Relaxed structures from a DFT study of an adlayer of atomic Zn on Ru(0001)

They can include metastable forms and reference structures, such as a clean host or a free molecule. Learned potentials proposed many of the starting structures, and made any amorphous part.

A slab (Ru64Zn8), relaxed in rev-vdW-DF2 with the first 32 atoms held:
72
Lattice="10.8425 0 0 -5.4212 9.3898 0 0 0 22.5" pbc="T T F"
Ru 0 1.565 6
Ru 2.711 1.565 6
Ru 5.421 1.565 6
Ru 8.132 1.565 6
Ru -1.355 3.912 6
Ru 1.355 3.912 6
Ru 4.066 3.912 6
Ru 6.777 3.912 6
Ru -2.711 6.26 6
Ru 0 6.26 6
Ru 2.711 6.26 6
Ru 5.421 6.26 6
Ru -4.066 8.607 6
Ru -1.355 8.607 6
Ru 1.355 8.607 6
Ru 4.066 8.607 6
Ru 1.355 0.783 8.138
Ru 4.066 0.783 8.138
Ru 6.777 0.783 8.138
Ru 9.487 0.783 8.138
Ru 0 3.13 8.138
Ru 2.711 3.13 8.138
Ru 5.421 3.13 8.138
Ru 8.132 3.13 8.138
Ru -1.355 5.477 8.138
Ru 1.355 5.477 8.138
Ru 4.066 5.477 8.138
Ru 6.777 5.477 8.138
Ru -2.711 7.825 8.138
Ru 0 7.825 8.138
Ru 2.711 7.825 8.138
Ru 5.421 7.825 8.138
Ru 4.072 3.91 10.247
Ru 0 1.556 10.268
Ru 2.723 1.558 10.266
Ru 5.427 1.554 10.263
Ru 8.143 1.556 10.272
Ru -1.351 3.913 10.254
Ru 1.362 3.917 10.271
Ru 6.781 3.91 10.269
Ru -2.702 6.258 10.26
Ru 0.008 6.253 10.273
Ru 2.712 6.26 10.263
Ru 5.425 6.257 10.264
Ru -4.057 8.601 10.253
Ru -1.349 8.607 10.273
Ru 1.362 8.603 10.282
Ru 4.066 8.607 10.272
Ru 1.358 0.783 12.335
Ru 6.779 0.777 12.334
Ru 0.006 3.121 12.339
Ru 2.721 3.127 12.349
Ru 5.425 3.086 12.343
Ru -1.347 5.524 12.349
Ru 4.039 5.493 12.339
Ru 6.811 5.495 12.331
Ru -2.663 7.803 12.347
Ru -0.003 7.816 12.336
Ru 2.714 7.822 12.335
Ru 4.108 0.757 12.354
Ru 9.463 0.761 12.356
Ru 8.122 3.1 12.356
Ru 1.36 5.523 12.354
Ru 5.401 7.824 12.352
Zn 2.743 1.535 14.478
Zn 0.018 1.569 14.505
Zn -1.393 3.802 14.458
Zn 1.351 3.941 14.474
Zn 4.069 3.927 14.482
Zn 6.776 3.87 14.456
Zn 5.366 6.285 14.456
Zn -4.18 8.624 14.455

A slab (Ru64Zn8), relaxed in rev-vdW-DF2 with the first 32 atoms held:
72
Lattice="10.8425 0 0 -5.4212 9.3898 0 0 0 22.5" pbc="T T F"
Ru 0 1.565 6
Ru 2.711 1.565 6
Ru 5.421 1.565 6
Ru 8.132 1.565 6
Ru -1.355 3.912 6
Ru 1.355 3.912 6
Ru 4.066 3.912 6
Ru 6.777 3.912 6
Ru -2.711 6.26 6
Ru 0 6.26 6
Ru 2.711 6.26 6
Ru 5.421 6.26 6
Ru -4.066 8.607 6
Ru -1.355 8.607 6
Ru 1.355 8.607 6
Ru 4.066 8.607 6
Ru 1.355 0.783 8.138
Ru 4.066 0.783 8.138
Ru 6.777 0.783 8.138
Ru 9.487 0.783 8.138
Ru 0 3.13 8.138
Ru 2.711 3.13 8.138
Ru 5.421 3.13 8.138
Ru 8.132 3.13 8.138
Ru -1.355 5.477 8.138
Ru 1.355 5.477 8.138
Ru 4.066 5.477 8.138
Ru 6.777 5.477 8.138
Ru -2.711 7.825 8.138
Ru 0 7.825 8.138
Ru 2.711 7.825 8.138
Ru 5.421 7.825 8.138
Ru -0.004 1.556 10.25
Ru 2.726 1.563 10.26
Ru 5.433 1.557 10.259
Ru 8.142 1.561 10.277
Ru -1.356 3.909 10.258
Ru 1.368 3.914 10.261
Ru 4.076 3.911 10.269
Ru 6.784 3.909 10.277
Ru -2.706 6.255 10.255
Ru 0.009 6.261 10.266
Ru 2.719 6.261 10.26
Ru 5.426 6.257 10.275
Ru -4.064 8.596 10.26
Ru -1.341 8.603 10.266
Ru 1.364 8.603 10.275
Ru 4.075 8.604 10.277
Ru 1.353 0.795 12.313
Ru 6.791 0.79 12.337
Ru 0.011 3.114 12.315
Ru 5.47 3.106 12.342
Ru -1.392 5.478 12.341
Ru 1.393 5.485 12.348
Ru 4.076 5.528 12.345
Ru 6.778 5.471 12.341
Ru -2.724 7.785 12.339
Ru 2.727 7.827 12.338
Ru 4.094 0.803 12.351
Ru 9.457 0.758 12.353
Ru 2.699 3.118 12.357
Ru 8.104 3.116 12.354
Ru 0.032 7.84 12.368
Ru 5.399 7.796 12.357
Zn 4.116 3.935 14.401
Zn -1.287 3.955 14.436
Zn -3.993 8.639 14.429
Zn 0.094 1.615 14.47
Zn 2.807 1.561 14.535
Zn 1.404 3.996 14.531
Zn 0.087 6.329 14.458
Zn -1.248 8.642 14.46

A slab (Ru64Zn10), relaxed in rev-vdW-DF2 with the first 32 atoms held:
74
Lattice="10.8425 0 0 -5.4212 9.3898 0 0 0 22.5" pbc="T T F"
Ru 0 1.565 6
Ru 2.711 1.565 6
Ru 5.421 1.565 6
Ru 8.132 1.565 6
Ru -1.355 3.912 6
Ru 1.355 3.912 6
Ru 4.066 3.912 6
Ru 6.777 3.912 6
Ru -2.711 6.26 6
Ru 0 6.26 6
Ru 2.711 6.26 6
Ru 5.421 6.26 6
Ru -4.066 8.607 6
Ru -1.355 8.607 6
Ru 1.355 8.607 6
Ru 4.066 8.607 6
Ru 1.355 0.783 8.138
Ru 4.066 0.783 8.138
Ru 6.777 0.783 8.138
Ru 9.487 0.783 8.138
Ru 0 3.13 8.138
Ru 2.711 3.13 8.138
Ru 5.421 3.13 8.138
Ru 8.132 3.13 8.138
Ru -1.355 5.477 8.138
Ru 1.355 5.477 8.138
Ru 4.066 5.477 8.138
Ru 6.777 5.477 8.138
Ru -2.711 7.825 8.138
Ru 0 7.825 8.138
Ru 2.711 7.825 8.138
Ru 5.421 7.825 8.138
Ru -1.349 3.907 10.243
Ru -2.706 6.257 10.245
Ru -0.002 1.559 10.256
Ru 2.722 1.562 10.272
Ru 5.43 1.558 10.261
Ru 8.14 1.558 10.273
Ru 1.367 3.909 10.272
Ru 4.074 3.912 10.263
Ru 6.781 3.908 10.272
Ru 0.014 6.261 10.26
Ru 2.72 6.256 10.268
Ru 5.424 6.259 10.264
Ru -4.065 8.601 10.251
Ru -1.344 8.607 10.272
Ru 1.364 8.607 10.271
Ru 4.077 8.609 10.28
Ru 1.353 0.777 12.334
Ru 6.789 0.777 12.335
Ru -0.007 3.128 12.347
Ru -1.354 5.474 12.313
Ru 4.073 5.522 12.346
Ru 6.771 5.507 12.342
Ru -2.715 7.807 12.33
Ru 2.73 7.828 12.336
Ru 4.091 0.797 12.365
Ru 9.456 0.756 12.355
Ru 2.709 3.12 12.363
Ru 5.44 3.098 12.351
Ru 8.143 3.096 12.354
Ru 1.384 5.495 12.36
Ru 0.035 7.841 12.361
Ru 5.388 7.799 12.357
Zn 2.77 1.533 14.542
Zn 0.071 1.603 14.476
Zn 4.135 3.773 14.466
Zn -1.347 3.917 14.508
Zn 6.783 3.901 14.453
Zn 1.419 4.003 14.516
Zn -2.685 6.271 14.51
Zn 0.086 6.311 14.475
Zn -3.981 8.633 14.476
Zn -1.219 8.649 14.486

A slab (Ru64Zn10), relaxed in rev-vdW-DF2 with the first 32 atoms held:
74
Lattice="10.8425 0 0 -5.4212 9.3898 0 0 0 22.5" pbc="T T F"
Ru 0 1.565 6
Ru 2.711 1.565 6
Ru 5.421 1.565 6
Ru 8.132 1.565 6
Ru -1.355 3.912 6
Ru 1.355 3.912 6
Ru 4.066 3.912 6
Ru 6.777 3.912 6
Ru -2.711 6.26 6
Ru 0 6.26 6
Ru 2.711 6.26 6
Ru 5.421 6.26 6
Ru -4.066 8.607 6
Ru -1.355 8.607 6
Ru 1.355 8.607 6
Ru 4.066 8.607 6
Ru 1.355 0.783 8.138
Ru 4.066 0.783 8.138
Ru 6.777 0.783 8.138
Ru 9.487 0.783 8.138
Ru 0 3.13 8.138
Ru 2.711 3.13 8.138
Ru 5.421 3.13 8.138
Ru 8.132 3.13 8.138
Ru -1.355 5.477 8.138
Ru 1.355 5.477 8.138
Ru 4.066 5.477 8.138
Ru 6.777 5.477 8.138
Ru -2.711 7.825 8.138
Ru 0 7.825 8.138
Ru 2.711 7.825 8.138
Ru 5.421 7.825 8.138
Ru 1.362 8.603 10.248
Ru 0.009 1.562 10.28
Ru 2.713 1.563 10.28
Ru 5.425 1.564 10.26
Ru 8.139 1.565 10.26
Ru -1.345 3.906 10.259
Ru 1.362 3.906 10.28
Ru 4.064 3.905 10.263
Ru 6.783 3.912 10.263
Ru -2.707 6.255 10.263
Ru 0.004 6.254 10.26
Ru 2.718 6.254 10.262
Ru 5.431 6.254 10.265
Ru -4.06 8.613 10.263
Ru -1.352 8.605 10.26
Ru 4.075 8.604 10.262
Ru 1.36 0.799 12.344
Ru 6.781 0.769 12.329
Ru 0.02 3.119 12.34
Ru 2.699 3.117 12.344
Ru 5.411 3.136 12.347
Ru 8.154 3.141 12.346
Ru -1.353 5.452 12.346
Ru -2.721 7.831 12.347
Ru 0.014 7.828 12.329
Ru 2.704 7.828 12.333
Ru 4.043 0.795 12.356
Ru 9.519 0.798 12.358
Ru 1.358 5.442 12.358
Ru 4.072 5.453 12.352
Ru 6.782 5.474 12.359
Ru 5.446 7.832 12.352
Zn 5.379 1.651 14.46
Zn 8.168 1.654 14.458
Zn 5.384 4.646 14.478
Zn -2.642 4.654 14.479
Zn -0.059 6.185 14.458
Zn 2.76 6.179 14.459
Zn -4.042 7.099 14.478
Zn -1.451 8.602 14.46
Zn 1.349 8.611 14.542
Zn 4.16 8.605 14.459

A slab (Ru64Zn10), relaxed in rev-vdW-DF2 with the first 32 atoms held:
74
Lattice="10.8425 0 0 -5.4212 9.3898 0 0 0 22.5" pbc="T T F"
Ru 0 1.565 6
Ru 2.711 1.565 6
Ru 5.421 1.565 6
Ru 8.132 1.565 6
Ru -1.355 3.912 6
Ru 1.355 3.912 6
Ru 4.066 3.912 6
Ru 6.777 3.912 6
Ru -2.711 6.26 6
Ru 0 6.26 6
Ru 2.711 6.26 6
Ru 5.421 6.26 6
Ru -4.066 8.607 6
Ru -1.355 8.607 6
Ru 1.355 8.607 6
Ru 4.066 8.607 6
Ru 1.355 0.783 8.138
Ru 4.066 0.783 8.138
Ru 6.777 0.783 8.138
Ru 9.487 0.783 8.138
Ru 0 3.13 8.138
Ru 2.711 3.13 8.138
Ru 5.421 3.13 8.138
Ru 8.132 3.13 8.138
Ru -1.355 5.477 8.138
Ru 1.355 5.477 8.138
Ru 4.066 5.477 8.138
Ru 6.777 5.477 8.138
Ru -2.711 7.825 8.138
Ru 0 7.825 8.138
Ru 2.711 7.825 8.138
Ru 5.421 7.825 8.138
Ru -1.353 3.906 10.246
Ru 0.004 1.554 10.27
Ru 2.718 1.559 10.273
Ru 5.43 1.556 10.274
Ru 8.137 1.558 10.26
Ru 1.362 3.911 10.254
Ru 4.075 3.918 10.269
Ru 6.781 3.908 10.259
Ru -2.71 6.26 10.256
Ru 0.012 6.263 10.258
Ru 2.721 6.252 10.264
Ru 5.424 6.257 10.274
Ru -4.063 8.601 10.258
Ru -1.35 8.603 10.259
Ru 1.364 8.609 10.264
Ru 4.076 8.606 10.282
Ru -0.006 3.142 12.332
Ru 2.711 3.129 12.345
Ru 5.431 3.128 12.35
Ru -1.346 5.463 12.303
Ru 0.043 7.834 12.348
Ru 2.725 7.825 12.334
Ru 5.418 7.816 12.34
Ru 1.358 0.744 12.365
Ru 9.451 0.75 12.352
Ru 4.062 0.777 12.356
Ru 6.82 0.759 12.357
Ru 8.147 3.097 12.35
Ru 1.381 5.494 12.364
Ru 4.073 5.519 12.355
Ru 6.765 5.502 12.356
Ru -2.735 7.822 12.354
Zn 0.036 1.569 14.436
Zn 2.678 1.498 14.531
Zn 5.413 1.553 14.485
Zn -1.354 3.917 14.509
Zn 4.059 3.887 14.482
Zn 6.779 3.914 14.487
Zn 1.394 3.978 14.521
Zn -2.723 6.265 14.479
Zn 0.051 6.3 14.477
Zn -1.327 8.586 14.488

A slab (Ru64Zn10), relaxed in rev-vdW-DF2 with the first 32 atoms held:
74
Lattice="10.8425 0 0 -5.4212 9.3898 0 0 0 22.5" pbc="T T F"
Ru 0 1.565 6
Ru 2.711 1.565 6
Ru 5.421 1.565 6
Ru 8.132 1.565 6
Ru -1.355 3.912 6
Ru 1.355 3.912 6
Ru 4.066 3.912 6
Ru 6.777 3.912 6
Ru -2.711 6.26 6
Ru 0 6.26 6
Ru 2.711 6.26 6
Ru 5.421 6.26 6
Ru -4.066 8.607 6
Ru -1.355 8.607 6
Ru 1.355 8.607 6
Ru 4.066 8.607 6
Ru 1.355 0.783 8.138
Ru 4.066 0.783 8.138
Ru 6.777 0.783 8.138
Ru 9.487 0.783 8.138
Ru 0 3.13 8.138
Ru 2.711 3.13 8.138
Ru 5.421 3.13 8.138
Ru 8.132 3.13 8.138
Ru -1.355 5.477 8.138
Ru 1.355 5.477 8.138
Ru 4.066 5.477 8.138
Ru 6.777 5.477 8.138
Ru -2.711 7.825 8.138
Ru 0 7.825 8.138
Ru 2.711 7.825 8.138
Ru 5.421 7.825 8.138
Ru 0.008 1.565 10.268
Ru 2.715 1.566 10.266
Ru 5.429 1.56 10.254
Ru 8.136 1.561 10.255
Ru -1.345 3.908 10.265
Ru 1.362 3.909 10.295
Ru 4.068 3.908 10.266
Ru 6.783 3.907 10.252
Ru -2.705 6.257 10.261
Ru 0.009 6.253 10.265
Ru 2.715 6.253 10.268
Ru 5.426 6.255 10.263
Ru -4.059 8.605 10.263
Ru -1.347 8.604 10.252
Ru 1.361 8.606 10.255
Ru 4.069 8.606 10.255
Ru 4.051 0.784 12.339
Ru 6.78 0.78 12.344
Ru 9.51 0.785 12.347
Ru 0.017 3.135 12.342
Ru 2.703 3.134 12.342
Ru 5.413 3.142 12.339
Ru 8.151 3.145 12.343
Ru 1.36 5.461 12.342
Ru 6.782 5.479 12.34
Ru -2.709 7.82 12.34
Ru -0.004 7.801 12.343
Ru 2.72 7.803 12.347
Ru 5.431 7.82 12.343
Ru 1.362 0.813 12.364
Ru -1.326 5.46 12.361
Ru 4.043 5.456 12.364
Zn 5.336 1.614 14.446
Zn 8.209 1.623 14.447
Zn 1.343 8.512 14.447
Zn -0.031 0.06 14.477
Zn 2.773 0.052 14.478
Zn -2.667 4.619 14.477
Zn 5.407 4.615 14.478
Zn -4.052 7.034 14.549
Zn -1.267 7.043 14.477
Zn 3.999 7.039 14.477

A slab (Ru64Zn12), relaxed in rev-vdW-DF2 with the first 32 atoms held:
76
Lattice="10.8425 0 0 -5.4212 9.3898 0 0 0 22.5" pbc="T T F"
Ru 0 1.565 6
Ru 2.711 1.565 6
Ru 5.421 1.565 6
Ru 8.132 1.565 6
Ru -1.355 3.912 6
Ru 1.355 3.912 6
Ru 4.066 3.912 6
Ru 6.777 3.912 6
Ru -2.711 6.26 6
Ru 0 6.26 6
Ru 2.711 6.26 6
Ru 5.421 6.26 6
Ru -4.066 8.607 6
Ru -1.355 8.607 6
Ru 1.355 8.607 6
Ru 4.066 8.607 6
Ru 1.355 0.783 8.138
Ru 4.066 0.783 8.138
Ru 6.777 0.783 8.138
Ru 9.487 0.783 8.138
Ru 0 3.13 8.138
Ru 2.711 3.13 8.138
Ru 5.421 3.13 8.138
Ru 8.132 3.13 8.138
Ru -1.355 5.477 8.138
Ru 1.355 5.477 8.138
Ru 4.066 5.477 8.138
Ru 6.777 5.477 8.138
Ru -2.711 7.825 8.138
Ru 0 7.825 8.138
Ru 2.711 7.825 8.138
Ru 5.421 7.825 8.138
Ru -1.349 3.907 10.24
Ru 0.005 1.559 10.255
Ru 2.72 1.558 10.279
Ru 5.431 1.558 10.266
Ru 8.138 1.556 10.267
Ru 1.362 3.909 10.255
Ru 4.07 3.913 10.259
Ru 6.78 3.909 10.253
Ru -2.707 6.256 10.253
Ru 0.009 6.257 10.267
Ru 2.719 6.251 10.274
Ru 5.427 6.255 10.271
Ru -4.066 8.601 10.259
Ru -1.346 8.601 10.266
Ru 1.36 8.603 10.256
Ru 4.076 8.602 10.273
Ru -0.002 3.131 12.342
Ru 5.432 3.134 12.338
Ru 8.144 3.139 12.329
Ru -1.359 5.462 12.328
Ru -2.71 7.813 12.337
Ru 2.724 7.817 12.334
Ru 9.489 0.75 12.357
Ru 1.355 0.783 12.357
Ru 4.07 0.78 12.366
Ru 6.785 0.75 12.36
Ru 2.709 3.129 12.357
Ru 1.385 5.491 12.358
Ru 4.075 5.521 12.353
Ru 6.765 5.484 12.364
Ru 0.031 7.832 12.361
Ru 5.388 7.795 12.353
Zn -0.022 1.521 14.51
Zn 5.488 1.502 14.524
Zn 8.148 1.493 14.478
Zn 4.09 3.838 14.479
Zn -1.355 3.911 14.541
Zn 6.769 3.917 14.516
Zn 1.381 3.953 14.509
Zn -2.719 6.264 14.518
Zn 0.07 6.278 14.476
Zn -3.991 8.621 14.481
Zn -1.268 8.578 14.522
Zn 2.713 1.562 14.56

A slab (Ru64Zn12), relaxed in rev-vdW-DF2 with the first 32 atoms held:
76
Lattice="10.8425 0 0 -5.4212 9.3898 0 0 0 22.5" pbc="T T F"
Ru 0 1.565 6
Ru 2.711 1.565 6
Ru 5.421 1.565 6
Ru 8.132 1.565 6
Ru -1.355 3.912 6
Ru 1.355 3.912 6
Ru 4.066 3.912 6
Ru 6.777 3.912 6
Ru -2.711 6.26 6
Ru 0 6.26 6
Ru 2.711 6.26 6
Ru 5.421 6.26 6
Ru -4.066 8.607 6
Ru -1.355 8.607 6
Ru 1.355 8.607 6
Ru 4.066 8.607 6
Ru 1.355 0.783 8.138
Ru 4.066 0.783 8.138
Ru 6.777 0.783 8.138
Ru 9.487 0.783 8.138
Ru 0 3.13 8.138
Ru 2.711 3.13 8.138
Ru 5.421 3.13 8.138
Ru 8.132 3.13 8.138
Ru -1.355 5.477 8.138
Ru 1.355 5.477 8.138
Ru 4.066 5.477 8.138
Ru 6.777 5.477 8.138
Ru -2.711 7.825 8.138
Ru 0 7.825 8.138
Ru 2.711 7.825 8.138
Ru 5.421 7.825 8.138
Ru -2.699 6.257 10.239
Ru -4.059 8.606 10.25
Ru 0.007 1.562 10.256
Ru 2.723 1.563 10.268
Ru 5.429 1.56 10.266
Ru 8.138 1.564 10.27
Ru -1.349 3.905 10.252
Ru 1.364 3.907 10.276
Ru 4.074 3.908 10.265
Ru 6.781 3.906 10.267
Ru 0.013 6.257 10.264
Ru 2.719 6.26 10.256
Ru 5.426 6.255 10.253
Ru -1.348 8.605 10.264
Ru 1.369 8.606 10.275
Ru 4.068 8.603 10.284
Ru 1.356 0.772 12.334
Ru 6.784 0.778 12.342
Ru -0.006 3.118 12.35
Ru -1.363 5.474 12.324
Ru 4.054 5.497 12.347
Ru 6.794 5.492 12.323
Ru -2.719 7.808 12.336
Ru 5.445 7.808 12.343
Ru 4.098 0.792 12.362
Ru 9.465 0.793 12.361
Ru 2.718 3.127 12.367
Ru 5.438 3.092 12.355
Ru 8.129 3.103 12.368
Ru 1.387 5.492 12.365
Ru 0.039 7.844 12.361
Ru 2.687 7.807 12.36
Zn 4.126 8.658 14.448
Zn 0.008 1.597 14.517
Zn 2.768 1.567 14.516
Zn -1.351 3.908 14.512
Zn 4.08 3.931 14.495
Zn 6.773 3.882 14.48
Zn 1.377 3.962 14.516
Zn -2.684 6.253 14.541
Zn 0.079 6.307 14.472
Zn 5.419 6.252 14.515
Zn -1.272 8.639 14.475
Zn -4.005 8.625 14.556

A slab (Ru64Zn12), relaxed in rev-vdW-DF2 with the first 32 atoms held:
76
Lattice="10.8425 0 0 -5.4212 9.3898 0 0 0 22.5" pbc="T T F"
Ru 0 1.565 6
Ru 2.711 1.565 6
Ru 5.421 1.565 6
Ru 8.132 1.565 6
Ru -1.355 3.912 6
Ru 1.355 3.912 6
Ru 4.066 3.912 6
Ru 6.777 3.912 6
Ru -2.711 6.26 6
Ru 0 6.26 6
Ru 2.711 6.26 6
Ru 5.421 6.26 6
Ru -4.066 8.607 6
Ru -1.355 8.607 6
Ru 1.355 8.607 6
Ru 4.066 8.607 6
Ru 1.355 0.783 8.138
Ru 4.066 0.783 8.138
Ru 6.777 0.783 8.138
Ru 9.487 0.783 8.138
Ru 0 3.13 8.138
Ru 2.711 3.13 8.138
Ru 5.421 3.13 8.138
Ru 8.132 3.13 8.138
Ru -1.355 5.477 8.138
Ru 1.355 5.477 8.138
Ru 4.066 5.477 8.138
Ru 6.777 5.477 8.138
Ru -2.711 7.825 8.138
Ru 0 7.825 8.138
Ru 2.711 7.825 8.138
Ru 5.421 7.825 8.138
Ru -1.346 3.907 10.249
Ru 6.78 3.907 10.248
Ru -2.704 6.26 10.248
Ru 0.008 1.556 10.262
Ru 2.719 1.56 10.279
Ru 5.428 1.557 10.264
Ru 8.138 1.56 10.275
Ru 1.367 3.911 10.262
Ru 4.067 3.91 10.262
Ru 0.007 6.257 10.275
Ru 2.717 6.256 10.264
Ru 5.426 6.257 10.275
Ru -4.063 8.608 10.262
Ru -1.345 8.606 10.264
Ru 1.361 8.604 10.264
Ru 4.073 8.604 10.265
Ru 0.001 3.13 12.337
Ru 5.431 3.131 12.332
Ru 8.137 3.146 12.342
Ru -1.366 5.465 12.342
Ru 6.8 5.464 12.34
Ru -2.707 7.816 12.332
Ru 2.715 7.823 12.341
Ru 6.793 0.748 12.356
Ru 9.479 0.748 12.356
Ru 1.374 0.786 12.369
Ru 4.058 0.788 12.368
Ru 2.717 3.112 12.37
Ru 1.381 5.502 12.356
Ru 4.054 5.499 12.355
Ru 0.039 7.828 12.356
Ru 5.397 7.825 12.355
Zn 0.014 1.537 14.487
Zn 5.412 1.542 14.489
Zn 8.135 1.514 14.481
Zn 1.387 3.915 14.487
Zn 4.042 3.91 14.489
Zn 0.047 6.283 14.481
Zn 5.384 6.282 14.481
Zn -4.075 8.631 14.489
Zn -1.34 8.628 14.489
Zn -1.337 3.902 14.551
Zn 6.764 3.9 14.554
Zn -2.705 6.279 14.554

A slab (Ru64Zn12), relaxed in rev-vdW-DF2 with the first 32 atoms held:
76
Lattice="10.8425 0 0 -5.4212 9.3898 0 0 0 22.5" pbc="T T F"
Ru 0 1.565 6
Ru 2.711 1.565 6
Ru 5.421 1.565 6
Ru 8.132 1.565 6
Ru -1.355 3.912 6
Ru 1.355 3.912 6
Ru 4.066 3.912 6
Ru 6.777 3.912 6
Ru -2.711 6.26 6
Ru 0 6.26 6
Ru 2.711 6.26 6
Ru 5.421 6.26 6
Ru -4.066 8.607 6
Ru -1.355 8.607 6
Ru 1.355 8.607 6
Ru 4.066 8.607 6
Ru 1.355 0.783 8.138
Ru 4.066 0.783 8.138
Ru 6.777 0.783 8.138
Ru 9.487 0.783 8.138
Ru 0 3.13 8.138
Ru 2.711 3.13 8.138
Ru 5.421 3.13 8.138
Ru 8.132 3.13 8.138
Ru -1.355 5.477 8.138
Ru 1.355 5.477 8.138
Ru 4.066 5.477 8.138
Ru 6.777 5.477 8.138
Ru -2.711 7.825 8.138
Ru 0 7.825 8.138
Ru 2.711 7.825 8.138
Ru 5.421 7.825 8.138
Ru 0 1.561 10.268
Ru 2.719 1.563 10.255
Ru 5.43 1.563 10.262
Ru 8.145 1.566 10.268
Ru -1.356 3.908 10.268
Ru 1.364 3.91 10.255
Ru 4.074 3.91 10.262
Ru 6.79 3.914 10.268
Ru -2.711 6.256 10.268
Ru 0.009 6.258 10.255
Ru 2.719 6.258 10.262
Ru 5.434 6.262 10.268
Ru -4.066 8.603 10.268
Ru -1.346 8.605 10.255
Ru 1.364 8.605 10.262
Ru 4.079 8.609 10.268
Ru 1.365 0.783 12.345
Ru 4.057 0.771 12.335
Ru 0.009 3.131 12.346
Ru 2.702 3.119 12.335
Ru -1.346 5.478 12.345
Ru 1.346 5.466 12.335
Ru -2.701 7.826 12.345
Ru -0.009 7.813 12.335
Ru 6.811 0.797 12.356
Ru 9.467 0.765 12.362
Ru 5.456 3.145 12.355
Ru 8.111 3.112 12.362
Ru 4.101 5.493 12.355
Ru 6.756 5.46 12.362
Ru 2.745 7.84 12.356
Ru 5.401 7.808 12.362
Zn 0.112 1.628 14.486
Zn 5.577 1.652 14.476
Zn -1.242 3.977 14.487
Zn 4.222 3.999 14.475
Zn -2.597 6.323 14.486
Zn 2.866 6.345 14.475
Zn -3.954 8.669 14.485
Zn 1.51 8.693 14.476
Zn 2.839 1.635 14.561
Zn 1.482 3.983 14.561
Zn 0.127 6.331 14.562
Zn -1.227 8.679 14.562

A slab (Ru64Zn14), relaxed in rev-vdW-DF2 with the first 32 atoms held:
78
Lattice="10.8425 0 0 -5.4212 9.3898 0 0 0 22.5" pbc="T T F"
Ru 0 1.565 6
Ru 2.711 1.565 6
Ru 5.421 1.565 6
Ru 8.132 1.565 6
Ru -1.355 3.912 6
Ru 1.355 3.912 6
Ru 4.066 3.912 6
Ru 6.777 3.912 6
Ru -2.711 6.26 6
Ru 0 6.26 6
Ru 2.711 6.26 6
Ru 5.421 6.26 6
Ru -4.066 8.607 6
Ru -1.355 8.607 6
Ru 1.355 8.607 6
Ru 4.066 8.607 6
Ru 1.355 0.783 8.138
Ru 4.066 0.783 8.138
Ru 6.777 0.783 8.138
Ru 9.487 0.783 8.138
Ru 0 3.13 8.138
Ru 2.711 3.13 8.138
Ru 5.421 3.13 8.138
Ru 8.132 3.13 8.138
Ru -1.355 5.477 8.138
Ru 1.355 5.477 8.138
Ru 4.066 5.477 8.138
Ru 6.777 5.477 8.138
Ru -2.711 7.825 8.138
Ru 0 7.825 8.138
Ru 2.711 7.825 8.138
Ru 5.421 7.825 8.138
Ru 0.003 1.565 10.262
Ru 2.719 1.56 10.262
Ru 5.432 1.563 10.271
Ru 8.14 1.559 10.263
Ru -1.351 3.91 10.251
Ru 1.362 3.908 10.25
Ru 4.073 3.909 10.258
Ru 6.782 3.909 10.261
Ru -2.704 6.256 10.261
Ru 0.005 6.257 10.252
Ru 2.717 6.258 10.268
Ru 5.43 6.258 10.261
Ru -4.063 8.602 10.272
Ru -1.348 8.604 10.262
Ru 1.362 8.604 10.26
Ru 4.077 8.605 10.261
Ru 2.707 3.124 12.345
Ru 8.142 3.132 12.34
Ru 1.346 5.466 12.334
Ru -0.002 7.816 12.345
Ru 1.356 0.785 12.351
Ru 4.066 0.776 12.362
Ru 6.786 0.778 12.362
Ru 9.493 0.755 12.362
Ru 0.005 3.138 12.354
Ru 5.427 3.134 12.36
Ru -1.344 5.473 12.354
Ru 4.094 5.494 12.359
Ru 6.763 5.487 12.362
Ru -2.704 7.818 12.352
Ru 2.743 7.836 12.36
Ru 5.398 7.804 12.356
Zn -0.008 1.535 14.517
Zn 8.164 1.548 14.518
Zn 1.369 3.929 14.545
Zn 4.09 3.966 14.513
Zn 6.774 3.951 14.521
Zn -2.749 6.271 14.521
Zn 0.023 6.26 14.548
Zn 2.783 6.3 14.475
Zn 1.418 8.6 14.515
Zn -3.975 8.663 14.488
Zn 2.738 1.615 14.554
Zn 5.445 1.579 14.553
Zn -1.365 3.909 14.554
Zn -1.301 8.603 14.557
